Relaxed surfaces of Zr4C3 (C2/m)

Miller indices refer to the conventional cell with roughly a = 12.3 Å, b = 3.4 Å, c = 5.7 Å, beta = 117.4°. A slab's termination, or an adsorbate's site, needn't be the most stable one. Unless it was free, the lattice is the bulk crystal's, which may come from another functional.

A (20-1) slab (9 C and 12 Zr atoms), relaxed in r2SCAN:
21
Lattice="3.3461 0 0 1.673 6.1797 0 0 0 27.9662" pbc="T T F"
C 1.673 3.607 7.616
Zr 3.346 5.318 7.597
Zr 3.346 2.205 7.952
C 1.673 6.174 8.844
Zr 1.673 4.042 9.944
C 3.346 2.511 10.226
Zr 1.673 0.833 10.377
Zr 3.346 2.681 12.555
C 1.673 0.969 12.69
Zr 1.673 5.658 12.987
C 1.673 3.499 13.983
Zr 1.673 1.341 14.979
C 1.673 6.029 15.276
Zr 3.346 4.317 15.411
Zr 1.673 6.165 17.589
C 3.346 4.487 17.74
Zr 1.673 2.956 18.022
C 1.673 0.824 19.122
Zr 3.346 4.793 20.014
C 1.673 3.391 20.35
Zr 3.346 1.68 20.37

A (11-1) slab (12 C and 16 Zr atoms), relaxed in r2SCAN:
28
Lattice="6.3641 0 0 -2.9578 5.6779 0 0 0 25.6412" pbc="T T F"
Zr -0.343 2.027 7.728
Zr 1.434 5.083 7.739
C 4.007 1.458 8.385
C -0.413 4.128 8.476
C -2.901 5.635 8.485
Zr 3.857 3.536 9.322
Zr 2.062 0.636 9.448
Zr 5.244 0.785 10.466
Zr 0.517 3.553 10.451
C 4.833 2.932 11.331
C 0.909 1.415 11.39
C 0.348 5.621 11.402
Zr -1.669 4.96 12.289
Zr 2.908 2.107 12.352
Zr -0.269 2.226 13.29
Zr 1.351 5.05 13.352
C -0.667 4.39 14.239
C 4.17 1.4 14.31
C 1.73 2.917 14.251
Zr 2.122 0.78 15.19
Zr 3.759 3.547 15.175
Zr 0.577 3.696 16.194
Zr 5.146 0.796 16.319
C 3.052 0.204 17.165
C 2.582 4.376 17.156
C -1.368 2.874 17.256
Zr 2.982 2.305 17.913
Zr -1.753 4.927 17.902

A (111) slab (30 C and 40 Zr atoms), relaxed in r2SCAN:
70
Lattice="6.6213 0 0 -3.166 12.3281 0 0 0 27.7816" pbc="T T F"
C 6.503 0.26 8.005
Zr 1.651 8.349 8.599
Zr -1.487 8.373 8.608
C 0.086 9.939 8.605
Zr 0.134 2.203 8.686
Zr 3.348 2.229 8.671
C 1.81 3.849 8.694
C 4.999 3.771 8.821
C 3.381 9.738 8.908
Zr 1.821 11.414 8.951
Zr -1.623 11.54 9.03
Zr 0.086 5.303 9.116
Zr 3.416 5.283 9.054
C 0.087 7.469 9.977
C 1.742 1.369 10.063
Zr 0.181 9.593 11.11
Zr 3.414 9.659 11.13
Zr 1.81 3.45 11.153
Zr 5.006 3.496 11.153
C 1.833 11.347 11.235
C 3.428 5.208 11.292
C 0.082 5.01 11.402
C -1.53 11.182 11.374
Zr 0.058 0.513 11.539
Zr -1.505 6.672 11.548
Zr 3.319 0.572 11.568
Zr 1.717 6.716 11.59
C 3.389 2.68 12.648
C 1.773 8.857 12.614
Zr 3.471 4.809 13.65
Zr 1.876 10.964 13.635
Zr 0.088 4.861 13.665
Zr -1.504 11.032 13.651
C 0.077 0.37 13.815
C -1.51 6.524 13.831
C 3.339 0.178 13.967
C 1.76 6.352 13.95
Zr 1.755 1.844 14.131
Zr 4.996 1.913 14.147
Zr 0.163 8.016 14.116
Zr 3.401 8.067 14.132
C 3.483 10.197 15.133
C 5.099 4.019 15.168
Zr 3.359 0.035 16.243
Zr -1.466 6.16 16.192
Zr 1.755 6.204 16.234
Zr -3.069 12.305 16.214
C 1.781 1.694 16.407
C 0.168 7.866 16.38
C 5.039 1.529 16.546
C 3.444 7.668 16.489
Zr -1.559 9.427 16.629
Zr 1.865 9.38 16.628
Zr 3.458 3.218 16.651
Zr 0.069 3.283 16.672
C -1.492 11.508 17.718
C 0.163 5.408 17.804
Zr 0.165 7.573 18.665
Zr 3.455 7.593 18.728
Zr 1.873 1.336 18.752
Zr 5.05 1.462 18.831
C 3.491 3.138 18.874
C 1.872 9.106 18.96
C -1.559 9.027 19.087
Zr 3.523 10.648 19.11
Zr 0.117 10.674 19.095
C 0.164 2.937 19.177
Zr 1.737 4.503 19.174
Zr 5.221 4.527 19.183
C 3.535 0.288 19.776

A (111) slab (15 C and 20 Zr atoms), relaxed in r2SCAN with the first 14 atoms held:
35
Lattice="6.3641 0 0 1.647 6.4132 0 0 0 26.7538" pbc="T T F"
Zr 3.458 2.574 11.084
Zr 4.208 5.727 11.101
C 2.197 4.609 11.271
C 1.528 1.306 11.398
Zr 5.881 0.189 11.568
Zr 6.631 3.341 11.585
C 4.605 3.943 12.613
Zr 2.578 4.546 13.64
Zr 1.682 1.285 13.657
C 6.035 0.168 13.827
C 7.012 3.278 13.955
Zr 5.001 2.16 14.124
Zr 5.752 5.313 14.141
C 3.725 5.915 15.169
C 7.765 6.392 7.961
Zr 4.275 0.645 8.641
C 3.112 2.631 8.594
Zr 5.047 3.699 8.57
C 4.105 5.653 8.904
Zr 1.147 1.317 9.026
Zr 2.107 4.621 8.952
C 5.472 2.018 10.058
Zr 0.033 0.109 16.197
Zr 7.158 3.251 16.237
C 5.161 2.128 16.378
C 6.157 5.254 16.503
Zr 3.197 0.87 16.657
Zr 4.095 4.151 16.661
C 1.169 1.482 17.816
Zr 5.464 2.057 18.66
Zr 6.228 5.26 18.731
C 4.345 4.082 18.981
C 3.599 0.807 19.095
Zr 2.469 2.767 19.146
Zr 3.301 6.111 19.154

A (011) slab (24 C and 32 Zr atoms), relaxed in r2SCAN with the first 21 atoms held:
56
Lattice="6.6213 0 0 1.7643 11.2792 0 0 0 26.0933" pbc="T T F"
C 3.409 9.271 10.952
Zr 1.827 10.859 11.496
Zr 5.067 10.911 11.525
C 6.729 6.732 11.608
Zr 1.77 2.553 11.691
Zr 5.01 2.605 11.72
C 6.683 3.995 12.349
C 3.428 4.193 12.264
Zr 1.719 5.635 12.922
Zr 5.101 5.583 12.893
C 3.382 1.456 13.005
Zr 3.427 8.609 13.117
Zr 6.809 8.557 13.088
C 5.1 9.999 13.746
C 1.845 10.197 13.661
Zr 1.753 0.308 14.29
Zr 4.993 0.36 14.319
C 1.799 7.46 14.402
Zr 3.461 3.281 14.485
Zr 6.701 3.333 14.514
C 5.119 4.921 15.058
Zr 6.605 7.175 7.73
Zr 3.5 7.213 7.751
C 5.075 8.742 8.033
C 1.729 8.633 8.126
Zr 6.738 10.056 8.723
C 5.036 5.99 8.777
Zr 3.408 10.092 8.808
Zr 3.286 1.887 9.011
Zr 6.755 1.911 8.995
C 1.734 3.433 9.398
C 5.025 3.187 9.558
Zr 3.433 4.827 10.009
C 1.675 0.715 10.143
Zr 6.657 4.901 10.093
Zr 1.717 7.849 10.332
Zr 5.129 7.833 10.37
C 6.767 9.498 10.889
C 1.761 4.703 15.163
Zr 3.406 6.363 15.646
Zr 6.808 6.331 15.657
C 5.035 2.174 15.783
Zr 1.87 9.31 15.926
Zr 5.09 9.366 15.993
C 3.562 10.994 16.44
C 6.739 10.75 16.624
Zr 3.459 1.029 17.014
Zr 6.634 1.058 16.976
C 3.503 8.213 17.22
Zr 5.224 4.047 17.277
Zr 1.778 4.133 17.385
C 6.837 5.759 17.819
C 6.884 2.794 18.078
C 3.515 5.489 18.065
Zr 1.978 7.045 18.31
Zr 5.055 7.021 18.274

A (22-1) slab (21 C and 28 Zr atoms), relaxed in r2SCAN:
49
Lattice="6.3641 0 0 -0.4312 10.3236 0 0 0 26.7994" pbc="T T F"
Zr 3.955 10.012 7.704
C 2.287 8.869 8.349
Zr 6.024 2.182 8.472
Zr 0.246 8.232 8.731
C -0.369 10.278 8.661
C 4.028 1.442 8.944
Zr 1.477 5.082 9.31
Zr 2.103 0.36 9.788
C 5.981 3.948 9.79
Zr 3.114 7.727 9.989
C 3.436 5.387 10.245
Zr 3.875 3.154 10.434
C 1.009 6.862 10.507
Zr 5.283 0.211 10.761
Zr 5.458 5.782 11.296
C 2.91 9.454 11.435
Zr 0.532 2.858 11.531
C 0.916 0.542 11.835
Zr 0.86 8.556 12.048
C 4.842 2.024 12.196
Zr 2.272 5.666 12.322
Zr 2.916 0.934 12.928
C 0.35 4.58 12.994
Zr 3.889 8.347 13.133
C 4.286 6.03 13.4
Zr 4.683 3.713 13.666
C 1.857 7.481 13.805
Zr 6.087 0.803 13.871
Zr -0.065 6.394 14.478
C 3.729 10.036 14.603
Zr 1.347 3.505 14.752
C 1.723 1.195 14.965
Zr 1.676 9.202 15.269
C 5.661 2.606 15.365
Zr 3.114 6.279 15.503
Zr 3.72 1.526 16.038
C 1.199 5.199 16.293
Zr 4.697 8.907 16.366
C 5.136 6.674 16.555
Zr 5.458 4.334 16.811
Zr 0.536 1.377 17.011
C 2.59 8.113 17.009
Zr 0.73 6.979 17.49
C 4.975 0.295 17.856
C 2.577 1.783 18.138
Zr 1.961 3.829 18.069
Zr 2.548 9.879 18.327
C -0.079 3.191 18.451
Zr 4.617 2.048 19.095

A (110) slab (12 C and 16 Zr atoms), relaxed in r2SCAN:
28
Lattice="5.7136 0 0 -2.8143 5.708 0 0 0 26.9801" pbc="T T F"
Zr 4.83 0.767 7.682
C 2.917 1.698 7.973
Zr 1.378 3.201 8.112
C 2.833 4.658 8.689
Zr 1.875 0.259 9.177
C 0.068 1.706 9.418
Zr 3.805 2.844 9.874
Zr 2.017 5.531 10.746
C 2.867 0.975 11.076
Zr 1.023 2.359 11.397
C 2.891 3.72 11.889
Zr -0.935 5.101 12.338
C 0.057 0.757 12.715
Zr 3.783 1.925 13.067
Zr 2.015 4.587 13.913
C 2.842 0.047 14.265
Zr 1.02 1.411 14.642
C 2.907 2.792 15.091
Zr -0.938 4.154 15.583
C 2.932 5.537 15.904
Zr 3.781 0.982 16.234
Zr 1.993 3.669 17.106
C 0.017 4.806 17.562
Zr 1.024 0.545 17.803
C 2.966 1.855 18.291
Zr -1.293 3.312 18.868
C 2.882 4.814 19.007
Zr 3.783 0.037 19.298

A (21-1) slab (24 C and 32 Zr atoms), relaxed in r2SCAN:
56
Lattice="6.6213 0 0 -1.6176 11.3012 0 0 0 26.1304" pbc="T T F"
Zr 1.779 3.828 7.775
Zr 4.851 3.77 7.805
C 0.021 7.917 7.865
C 3.336 5.431 8.083
Zr 4.958 6.917 8.714
C 3.286 2.608 8.773
C 0.003 2.894 8.782
Zr 1.68 6.881 8.842
Zr -0.02 9.642 9.09
Zr 3.45 9.732 9.101
C 6.603 0.009 9.581
Zr 1.564 1.653 9.973
Zr 5.003 1.614 10.122
C 4.971 8.584 10.288
C 1.722 8.835 10.25
Zr 0.019 4.449 10.43
Zr 3.248 4.455 10.439
C 1.667 6.084 11.017
Zr 3.3 7.673 11.507
C 1.618 3.276 11.642
Zr 0.046 7.635 11.613
C 4.959 3.507 11.665
Zr 1.693 10.425 11.829
Zr 4.915 10.462 11.802
C 4.936 0.766 12.339
Zr -0.052 2.389 12.862
Zr 3.316 2.355 12.938
C 3.269 9.293 13.077
C 0.01 9.53 13.053
Zr 1.579 5.167 13.193
Zr 4.948 5.134 13.268
C -0.04 6.756 13.792
Zr 1.585 8.398 14.302
Zr 4.985 8.362 14.329
C -0.063 4.015 14.465
C 3.278 4.246 14.489
Zr 3.232 11.188 14.517
Zr -0.022 11.151 14.623
C 3.228 1.439 15.114
Zr 1.647 3.067 15.692
Zr 4.876 3.074 15.701
C 4.929 10.239 15.843
C 1.556 9.988 15.88
Zr -0.108 5.909 16.008
Zr 3.332 5.869 16.157
C 4.914 7.514 16.55
Zr -0.172 9.092 17.03
Zr 3.298 9.182 17.041
Zr 3.216 0.642 17.288
C 4.893 4.629 17.349
Zr -0.062 0.605 17.417
C 1.609 4.915 17.358
C 1.559 2.091 18.048
Zr 0.045 3.753 18.325
C 3.257 10.907 18.266
Zr 3.117 3.694 18.355

A (31-2) slab (15 C and 20 Zr atoms), relaxed in r2SCAN:
35
Lattice="6.4021 0 0 2.0658 7.6568 0 0 0 25.7492" pbc="T T F"
Zr 7.324 5.511 7.639
C 5.561 6.586 8.196
Zr 2.503 3.056 8.63
C 2.962 5.213 8.682
Zr 3.383 7.382 8.778
C 6.947 3.894 9.086
Zr 4.365 0.228 9.675
Zr 5.047 4.964 9.66
C 2.462 1.397 10.121
C 0.078 0.03 10.689
Zr 1.72 5.37 10.723
Zr 6.759 2.333 10.85
C 6.055 6.303 11.275
Zr 3.436 2.673 11.758
Zr 4.165 7.418 11.836
C 1.552 3.775 12.36
Zr 5.196 0.114 12.763
C 5.528 2.429 12.875
Zr 5.86 4.744 12.986
C 3.102 1.084 13.39
Zr 2.554 5.097 13.913
Zr 1.217 2.186 13.991
C 7.066 6.212 14.474
Zr 4.297 2.526 14.899
Zr 4.999 7.146 15.026
C 4.576 4.828 15.06
C 2.191 3.462 15.628
Zr 6.691 4.631 16.074
Zr 8.074 7.551 16.089
C 4.109 0.965 16.663
Zr 3.336 5.134 16.971
Zr 2.15 1.803 17.12
C 3.757 7.302 17.067
C 7.56 5.929 17.553
Zr 5.797 7.004 18.11

A (31-1) slab (15 C and 20 Zr atoms), relaxed in r2SCAN:
35
Lattice="6.4021 0 0 -1.7131 6.3958 0 0 0 27.6684" pbc="T T F"
C 0.595 1.889 7.865
Zr 2.507 2.436 8.613
C 3.821 4.456 8.642
Zr 1.807 5.47 8.609
Zr -0.57 3.33 8.905
Zr 0.295 0.052 9.011
C 2.488 0.611 9.912
C 1.387 3.815 10.032
Zr 4.333 1.126 11.121
Zr 3.461 4.402 11.093
C 0.038 0 11.282
Zr 0.367 5.266 11.439
Zr 1.222 1.995 11.53
C 3.327 2.6 12.526
C 2.263 5.783 12.587
Zr 4.338 6.384 13.611
Zr 5.199 3.126 13.687
C 0.874 1.985 13.834
Zr 2.952 0.844 13.981
Zr 2.1 3.981 14.057
C 4.824 1.37 15.143
C 4.175 4.583 15.082
Zr 0.527 1.974 16.138
Zr -0.331 5.099 16.23
C 1.711 3.97 16.386
Zr 3.818 2.844 16.547
Zr 2.977 5.963 16.576
C 0.361 0.154 17.637
C -0.739 3.358 17.756
Zr 1.454 3.918 18.658
Zr 2.319 0.64 18.763
C 2.617 5.91 19.026
Zr 5.644 1.533 19.055
Zr 4.631 4.896 19.059
C 1.154 2.081 19.804

A (51-3) slab (21 C and 28 Zr atoms), relaxed in r2SCAN:
49
Lattice="6.4021 0 0 1.1914 10.3082 0 0 0 26.7686" pbc="T T F"
Zr 0.912 4.749 7.64
C 5.586 5.942 7.958
Zr 3.416 6.891 8.375
C 2.965 4.743 8.667
Zr 2.517 2.59 9.112
Zr 6.427 7.508 9.137
C 0.546 3.483 9.382
C 4.561 8.715 9.409
Zr 5.035 4.667 9.725
Zr 2.476 9.678 9.906
C 2.148 7.504 10.206
Zr 1.725 5.243 10.682
Zr 5.495 10.285 10.678
C 2.453 1.244 10.892
C 6.063 6.277 11.049
Zr 0.345 2.313 11.422
Zr 4.173 7.456 11.4
C 0.026 0.02 11.689
Zr 3.43 2.833 12.237
Zr 7.25 8.01 12.184
C 1.551 4.038 12.611
C 5.174 9.103 12.592
Zr 2.075 0.006 12.896
Zr 5.874 5.108 13.052
C 5.528 2.816 13.384
Zr 5.182 0.525 13.717
Zr 2.579 5.626 13.872
C 3.102 1.595 14.158
C 7.073 6.838 14.176
Zr 1.223 2.8 14.531
Zr 4.997 7.931 14.585
C 4.627 5.613 15.079
Zr 4.308 3.32 15.347
Zr 1.672 8.485 15.369
C 6.184 9.664 15.719
C 2.2 4.389 15.876
Zr 2.929 0.39 16.087
Zr 6.752 5.656 16.09
C 3.696 8.437 16.563
Zr 3.369 6.263 16.863
Zr 6.021 0.966 17.043
C 4.107 2.15 17.387
C 1.284 7.226 17.36
Zr 5.82 8.434 17.632
Zr 2.136 3.043 17.657
C 1.688 0.889 18.101
Zr 2.429 9.05 18.394
C 6.66 9.999 18.811
Zr 3.741 0.884 19.129

A (20-3) slab (18 C and 24 Zr atoms), relaxed in r2SCAN:
42
Lattice="3.3461 0 0 1.673 16.5979 0 0 0 27.113" pbc="T T F"
C 1.673 13.766 7.791
Zr 3.346 4.405 8.371
Zr 3.346 12.777 8.545
C 1.673 5.974 8.858
Zr 1.673 15.384 9.081
C 1.673 3.152 9.313
Zr 3.346 7.217 9.593
Zr 1.673 10.218 10.22
C 3.346 14.489 10.181
Zr 3.346 2.078 10.467
C 3.346 11.686 10.703
Zr 1.673 4.751 11.011
C 3.346 8.867 11.219
Zr 1.673 13.216 11.373
Zr 3.346 16.024 11.963
C 3.346 3.72 12.123
Zr 1.673 7.901 12.423
C 3.346 0.925 12.579
Zr 3.346 10.571 12.845
C 1.673 14.728 13.097
Zr 1.673 2.457 13.234
Zr 3.346 5.268 13.879
C 1.673 9.595 14.016
Zr 3.346 13.751 14.268
C 1.673 6.8 14.534
Zr 1.673 16.422 14.69
C 1.673 4.005 14.99
Zr 3.346 8.298 15.15
Zr 1.673 11.107 15.74
C 3.346 15.456 15.894
Zr 3.346 2.974 16.102
C 3.346 12.637 16.41
Zr 1.673 5.647 16.646
C 3.346 9.834 16.932
Zr 1.673 14.105 16.893
Zr 1.673 0.508 17.52
C 3.346 4.573 17.8
Zr 1.673 8.938 18.032
C 3.346 1.751 18.255
Zr 3.346 11.546 18.568
Zr 1.673 3.32 18.742
C 1.673 10.557 19.322

A (010) slab (21 C and 28 Zr atoms), relaxed in r2SCAN:
49
Lattice="5.7136 0 0 0.085 10.9147 0 0 0 25.0382" pbc="T T F"
Zr 1.423 1.533 7.346
Zr 4.375 9.382 7.346
C 0 0 7.701
C 5.649 2.959 7.702
Zr 3.773 3.981 7.656
Zr 2.026 6.934 7.656
C 0.15 7.956 7.702
C 2.745 2.556 9.027
C 3.053 8.359 9.027
C 2.899 5.457 9.07
Zr 4.723 1.368 9.21
Zr 0.987 4.047 9.236
Zr 4.811 6.868 9.236
Zr 1.075 9.547 9.21
Zr 1.819 1.443 10.821
Zr 3.98 9.471 10.821
C 0 0 10.874
C 5.691 2.833 10.859
Zr 3.734 4.041 10.878
Zr 2.065 6.874 10.878
C 0.108 8.082 10.859
Zr 4.78 1.377 12.519
C 2.785 2.598 12.519
Zr 0.961 4.021 12.519
C 2.899 5.457 12.519
Zr 4.838 6.893 12.519
C 3.013 8.317 12.519
Zr 1.019 9.538 12.519
C 0 0 14.165
Zr 1.819 1.443 14.217
C 5.691 2.833 14.179
Zr 3.734 4.041 14.16
Zr 2.065 6.874 14.16
C 0.108 8.082 14.179
Zr 3.98 9.471 14.217
Zr 4.723 1.368 15.828
Zr 0.987 4.047 15.802
Zr 4.811 6.868 15.802
Zr 1.075 9.547 15.828
C 2.745 2.556 16.012
C 2.899 5.457 15.969
C 3.053 8.359 16.012
C 0 0 17.337
C 5.649 2.959 17.336
C 0.15 7.956 17.336
Zr 3.773 3.981 17.383
Zr 2.026 6.934 17.383
Zr 1.423 1.533 17.692
Zr 4.375 9.382 17.692

A (201) slab (12 C and 16 Zr atoms), relaxed in r2SCAN:
28
Lattice="3.3461 0 0 1.673 10.1246 0 0 0 25.9459" pbc="T T F"
Zr 3.346 0.552 7.552
Zr 1.673 6.303 7.831
C 1.673 8.593 7.88
C 3.346 4.948 8.242
C 1.673 0.983 8.874
Zr 1.673 3.352 9.046
Zr 3.346 8.703 9.293
Zr 3.346 5.632 10.604
Zr 3.346 0.999 10.714
C 3.346 3.337 10.69
C 3.346 9.683 11.414
C 1.673 5.794 12.129
Zr 1.673 8.128 12.147
Zr 1.673 3.494 12.27
Zr 1.673 0.32 13.676
Zr 3.346 5.81 13.799
C 3.346 8.144 13.817
C 1.673 4.255 14.532
Zr 3.346 2.814 15.232
C 3.346 0.476 15.256
Zr 1.673 8.306 15.342
Zr 1.673 5.235 16.653
Zr 1.673 0.462 16.9
C 1.673 2.83 17.072
C 1.673 8.99 17.704
C 3.346 5.345 18.065
Zr 3.346 7.635 18.114
Zr 3.346 3.262 18.394

A (221) slab (42 C and 56 Zr atoms), relaxed in r2SCAN:
98
Lattice="11.3647 0 0 2.4533 12.4895 0 0 0 25.2908" pbc="T T F"
Zr 10.154 9.893 7.847
C 9.707 12.005 7.931
C 11.355 0.297 7.97
Zr 6.445 1.513 7.979
Zr 9.048 3.601 8.001
C 8.575 5.767 7.975
Zr 7.641 7.695 7.974
Zr 9.297 0.01 8.546
C 11.196 4.191 8.646
Zr 10.508 6.272 8.641
Zr 1.985 8.322 8.708
C 12.247 10.248 8.701
Zr 0.746 2.035 8.803
C 7.056 3.417 8.975
C 8.319 9.586 8.981
C 2.942 2.822 9.232
C 4.076 9.055 9.156
Zr 3.169 11.224 9.317
Zr 3.509 0.7 9.432
Zr 1.942 4.863 9.387
Zr 4.691 6.944 9.37
Zr 4.951 3.426 10.039
C 6.818 7.457 10.037
Zr 6.139 9.659 9.993
C 5.639 1.233 10.062
Zr 7.757 5.335 10.121
Zr 8.982 11.594 10.087
C 2.668 6.868 10.33
C 1.518 0.657 10.479
Zr 7.816 2.111 10.819
C 9.918 6.249 10.791
Zr 8.987 8.341 10.832
C 11.148 12.474 10.761
Zr 10.603 4.016 10.892
Zr 11.836 10.275 10.876
Zr 10.728 0.625 11.509
Zr 11.971 6.856 11.518
Zr 2.249 2.538 11.636
C 1.328 4.679 11.581
Zr 3.422 8.777 11.592
C 2.531 10.942 11.573
C 8.511 4.02 11.937
C 9.72 10.267 11.897
C 4.395 3.424 12.224
Zr 3.46 5.545 12.215
C 5.578 9.656 12.181
Zr 4.692 11.791 12.221
Zr 5.08 1.209 12.301
Zr 6.267 7.441 12.267
Zr 6.428 4.048 13.024
Zr 7.614 10.28 12.99
C 7.117 1.833 13.11
Zr 9.234 5.944 13.076
C 8.299 8.065 13.066
Zr 10.456 12.187 13.069
C 2.974 1.222 13.394
C 4.183 7.469 13.354
C 10.164 0.547 13.718
Zr 9.272 2.712 13.699
C 11.366 6.81 13.71
Zr 10.446 8.95 13.655
Zr 12.088 4.633 13.773
Zr 13.331 10.864 13.782
Zr 0.859 1.214 14.414
Zr 2.092 7.472 14.399
Zr 3.708 3.148 14.459
C 2.777 5.24 14.499
Zr 4.878 9.377 14.472
C 3.999 11.504 14.53
C 11.176 10.831 14.812
C 10.026 4.621 14.96
Zr 4.937 6.154 15.17
C 7.055 10.256 15.228
Zr 6.166 12.385 15.203
Zr 6.556 1.829 15.298
C 5.877 4.032 15.253
Zr 7.744 8.062 15.252
Zr 8.004 4.545 15.921
Zr 10.753 6.625 15.904
Zr 9.185 10.789 15.859
Zr 9.525 0.264 15.974
C 8.618 2.433 16.134
C 9.753 8.667 16.059
C 4.376 1.903 16.31
C 5.639 8.072 16.316
Zr 11.949 9.454 16.488
C 0.448 1.24 16.59
Zr 10.71 3.167 16.583
Zr 2.186 5.217 16.649
C 1.499 7.297 16.645
Zr 3.397 11.479 16.745
Zr 5.054 3.794 17.317
C 4.119 5.722 17.316
Zr 3.647 7.888 17.29
Zr 6.25 9.976 17.311
C 12.704 11.192 17.321
Zr 2.54 1.596 17.444
C 5.441 11.973 17.36
